Relaxed structures: Sc2SbSe

In Sc2SbSe, one Sb atom in 8 was replaced by Mo or Sn. All runs used one cell of 32 atoms, in which the atoms and the lattice relaxed.

Sc2SbSe (Pnma), relaxed in HISS:
{"group": "Pnma", "cell": {"a": 6.804, "b": 4.022, "c": 13.516}, "sites": [["Sb", "4c", 0.094, 0.25, 0.8554], ["Sc", "4c", 0.1583, 0.25, 0.2436], ["Sc", "4c", 0.2395, 0.75, 0.0018], ["Se", "4c", 0.0839, 0.75, 0.6002]]}

Sc2SbSe (Pnma), relaxed in HSE06:
{"group": "Pnma", "cell": {"a": 6.816, "b": 4.02, "c": 13.528}, "sites": [["Sb", "4c", 0.0944, 0.25, 0.8553], ["Sc", "4c", 0.1584, 0.25, 0.243], ["Sc", "4c", 0.2392, 0.75, 0.0019], ["Se", "4c", 0.0828, 0.75, 0.6005]]}

Mo substituting for Sb in Sc2SbSe (Pnma), 1 in 8, relaxed in r2SCAN:
32
Lattice="-6.8666 3.9883 0.0024 6.8666 3.9883 -0.0024 0.0047 -3.9883 -13.578" pbc="T T T"
Sc -1.695 -2.991 -13.559
Sc 1.639 -0.99 -13.564
Sc 1.639 2.984 -13.564
Sc -1.661 0.997 -13.533
Se -2.89 -1 -12.183
Se 3.977 -0.995 -12.186
Sb 0.574 -2.991 -11.628
Sb 0.662 0.997 -11.637
Sc -1.093 -0.931 -10.254
Sc -1.093 2.925 -10.254
Sc 2.474 -1.266 -9.941
Sc 2.474 3.26 -9.941
Mo -2.715 0.997 -8.758
Sb 4.031 0.997 -8.751
Se 0.555 -0.966 -8.153
Se 0.555 2.96 -8.153
Sc -4.84 0.997 -7.009
Sc -1.874 -0.864 -6.871
Sc -1.874 2.858 -6.871
Sc 1.773 0.997 -6.799
Se -0.597 4.985 -5.486
Se -0.56 0.997 -5.391
Sb -4.079 2.993 -4.812
Sb 2.787 2.99 -4.815
Sc -2.339 0.997 -3.458
Sc -2.32 4.985 -3.507
Sc 1.065 4.985 -3.375
Sc 1.098 0.997 -3.295
Sb -0.643 2.993 -1.946
Sb -0.643 6.977 -1.946
Se -3.994 4.985 -1.365
Se 2.825 4.985 -1.397

Mo substituting for Sb in Sc2SbSe (Pnma), 1 in 8, relaxed in PBEsol:
32
Lattice="-6.7876 3.9197 0.0021 6.7876 3.9197 -0.0021 0.0041 -3.9197 -13.4239" pbc="T T T"
Sc -1.66 -2.94 -13.403
Sc -1.617 0.98 -13.361
Se -2.879 -0.987 -12.04
Se 3.909 -0.973 -12.042
Sb 0.567 -2.94 -11.481
Sb 0.696 0.98 -11.473
Sc -1.098 -0.9 -10.147
Sc -1.098 2.86 -10.147
Sc 2.411 -1.218 -9.836
Sc 2.411 3.178 -9.836
Mo -2.69 0.98 -8.664
Sb 3.998 0.98 -8.663
Se 0.527 -0.95 -8.058
Se 0.527 2.909 -8.058
Sc -4.792 0.98 -6.92
Sc -1.857 -0.845 -6.784
Sc -1.857 2.804 -6.784
Sc 1.77 0.98 -6.722
Se -0.561 4.9 -5.443
Se -0.526 0.98 -5.322
Sb -4.04 2.938 -4.759
Sb 2.748 2.941 -4.761
Sc -2.282 4.9 -3.489
Sc -2.308 0.98 -3.442
Sc 1.054 4.9 -3.315
Sc 1.093 0.98 -3.233
Sb -0.645 2.944 -1.93
Sb -0.645 6.855 -1.93
Se -3.913 4.9 -1.354
Se 2.815 4.9 -1.386
Sc 1.61 2.939 -0.001
Sc 1.61 6.86 -0.001

Mo substituting for Sb in Sc2SbSe (Pnma), 1 in 8, relaxed in HSE06:
32
Lattice="-6.8444 3.9836 0.0044 6.8444 3.9836 -0.0044 0.0087 -3.9836 -13.5383" pbc="T T T"
Sc -1.682 -2.988 -13.519
Sc 1.627 -0.982 -13.532
Sc -1.646 0.996 -13.465
Sc 1.627 2.974 -13.532
Se -2.881 -1.011 -12.156
Se 3.963 -0.981 -12.161
Sb 0.584 -2.988 -11.598
Sb 0.692 0.996 -11.595
Sc -1.074 -0.939 -10.24
Sc -1.074 2.931 -10.24
Sc 2.487 -1.283 -9.899
Sc 2.487 3.274 -9.899
Mo -2.687 0.996 -8.736
Sb 4.029 0.996 -8.733
Se 0.55 -0.958 -8.127
Se 0.55 2.95 -8.127
Sc -4.821 0.996 -6.992
Sc -1.883 -0.849 -6.853
Sc -1.883 2.84 -6.853
Sc 1.773 0.996 -6.786
Se -0.6 4.979 -5.48
Se -0.551 0.996 -5.374
Sb -4.08 2.991 -4.785
Sb 2.764 2.984 -4.79
Sc -2.318 4.979 -3.501
Sc -2.331 0.996 -3.448
Sc 1.058 4.979 -3.363
Sc 1.092 0.996 -3.27
Sb -0.651 2.993 -1.942
Sb -0.651 6.966 -1.942
Se 2.815 4.979 -1.396
Se -3.972 4.979 -1.347

Sn substituting for Sb in Sc2SbSe (Pnma), 1 in 8, relaxed in r2SCAN:
32
Lattice="-6.8447 4.028 -0.001 6.8447 4.028 0.001 -0.0019 -4.028 -13.6068" pbc="T T T"
Sc -1.654 -3.021 -13.594
Sc -1.651 1.007 -13.589
Se -2.855 -1.011 -12.236
Se 3.99 -1.003 -12.235
Sb 0.623 -3.021 -11.646
Sb 0.633 1.007 -11.646
Sc -1.101 -0.993 -10.285
Sc -1.101 3.007 -10.285
Sc 2.34 -1.021 -10.114
Sc 2.34 3.035 -10.114
Sn -2.798 1.007 -8.761
Sb 4.049 1.007 -8.76
Se 0.57 -1.002 -8.179
Se 0.569 3.016 -8.179
Sc -5.071 1.007 -6.836
Sc 1.766 1.007 -6.815
Sc -1.774 3.001 -6.801
Sc 5.07 3.041 -6.8
Se -0.566 1.007 -5.422
Se -0.575 5.035 -5.436
Sb -4.054 3.021 -4.84
Sb 2.791 3.021 -4.839
Sc -2.33 1.007 -3.482
Sc -2.327 5.035 -3.48
Sc 1.096 1.007 -3.313
Sc 1.093 5.035 -3.32
Sb -0.631 3.022 -1.962
Sb -0.631 7.048 -1.962
Se -3.99 5.035 -1.371
Se 2.85 5.035 -1.375
Sc 1.648 3.021 -0.015
Sc 1.648 7.049 -0.015

Sn substituting for Sb in Sc2SbSe (Pnma), 1 in 8, relaxed in PBEsol:
32
Lattice="-6.7746 3.9588 -0.0014 6.7746 3.9588 0.0014 -0.0027 -3.9588 -13.4608" pbc="T T T"
Sc -1.625 -2.969 -13.442
Sc -1.621 0.99 -13.438
Se -2.849 -0.992 -12.102
Se 3.926 -0.988 -12.101
Sb 0.633 -2.969 -11.512
Sb 0.64 0.99 -11.512
Sc -1.089 -0.981 -10.201
Sc -1.089 2.961 -10.201
Sc 2.311 -0.996 -9.987
Sc 2.311 2.976 -9.987
Sn -2.758 0.99 -8.672
Sb 4.023 0.99 -8.673
Se 0.54 -0.984 -8.097
Se 0.54 2.963 -8.097
Sc -5.015 0.99 -6.763
Sc 1.76 0.99 -6.748
Sc -1.765 2.955 -6.716
Sc 5.01 2.983 -6.715
Se -0.538 0.99 -5.36
Se -0.546 4.948 -5.371
Sb -4.027 2.969 -4.783
Sb 2.748 2.969 -4.782
Sc -2.305 0.99 -3.467
Sc -2.304 4.948 -3.464
Sc 1.086 0.99 -3.254
Sc 1.084 4.948 -3.26
Sb -0.639 2.97 -1.948
Sb -0.639 6.927 -1.948
Se -3.926 4.948 -1.36
Se 2.846 4.948 -1.363
Sc 1.619 2.97 -0.024
Sc 1.619 6.927 -0.024

Sn substituting for Sb in Sc2SbSe (Pnma), 1 in 8, relaxed in HISS:
32
Lattice="-6.806 4.0272 -0.0014 6.806 4.0272 0.0014 -0.0028 -4.0272 -13.5356" pbc="T T T"
Sc -1.64 -3.02 -13.517
Sc -1.636 1.007 -13.507
Se -2.832 -1.012 -12.183
Se 3.974 -1.002 -12.181
Sb 0.624 -3.02 -11.583
Sb 0.641 1.007 -11.582
Sc -1.09 -0.992 -10.228
Sc -1.09 3.006 -10.228
Sc 2.334 -1.022 -10.066
Sc 2.334 3.036 -10.066
Sn -2.772 1.007 -8.721
Sb 4.033 1.007 -8.715
Se 0.574 -1.002 -8.126
Se 0.574 3.016 -8.126
Sc -5.033 1.007 -6.812
Sc 1.758 1.007 -6.786
Sc -1.772 2.996 -6.763
Sc 5.034 3.045 -6.761
Se -0.569 1.007 -5.4
Se -0.581 5.034 -5.421
Sb -4.04 3.022 -4.81
Sb 2.766 3.019 -4.809
Sc -2.324 1.007 -3.458
Sc -2.319 5.034 -3.455
Sc 1.084 1.007 -3.296
Sc 1.08 5.034 -3.307
Sb -0.636 3.023 -1.955
Sb -0.636 7.045 -1.955
Se -3.974 5.034 -1.353
Se 2.826 5.034 -1.358
Sc 1.633 3.02 -0.022
Sc 1.633 7.048 -0.022

Sn substituting for Sb in Sc2SbSe (Pnma), 1 in 8, relaxed in HSE06:
32
Lattice="-6.8193 4.0227 -0.0018 6.8193 4.0227 0.0018 -0.0036 -4.0227 -13.5485" pbc="T T T"
Sc -1.641 -3.017 -13.529
Sc -1.637 1.006 -13.521
Se -2.847 -1.01 -12.191
Se 3.972 -1.001 -12.189
Sb 0.628 -3.017 -11.591
Sb 0.643 1.006 -11.591
Sc -1.093 -0.993 -10.248
Sc -1.093 3.004 -10.248
Sc 2.337 -1.018 -10.067
Sc 2.337 3.029 -10.067
Sn -2.777 1.006 -8.73
Sb 4.043 1.006 -8.725
Se 0.566 -1.001 -8.138
Se 0.566 3.012 -8.138
Sc -5.043 1.006 -6.816
Sc 1.764 1.006 -6.792
Sc -1.777 2.994 -6.767
Sc 5.042 3.04 -6.765
Se -0.563 1.006 -5.402
Se -0.574 5.028 -5.421
Sb -4.051 3.018 -4.815
Sb 2.769 3.016 -4.813
Sc -2.328 1.006 -3.47
Sc -2.324 5.028 -3.468
Sc 1.087 1.006 -3.29
Sc 1.084 5.028 -3.3
Sb -0.64 3.019 -1.959
Sb -0.64 7.038 -1.959
Se -3.973 5.028 -1.359
Se 2.841 5.028 -1.363
Sc 1.633 3.017 -0.023
Sc 1.633 7.04 -0.023
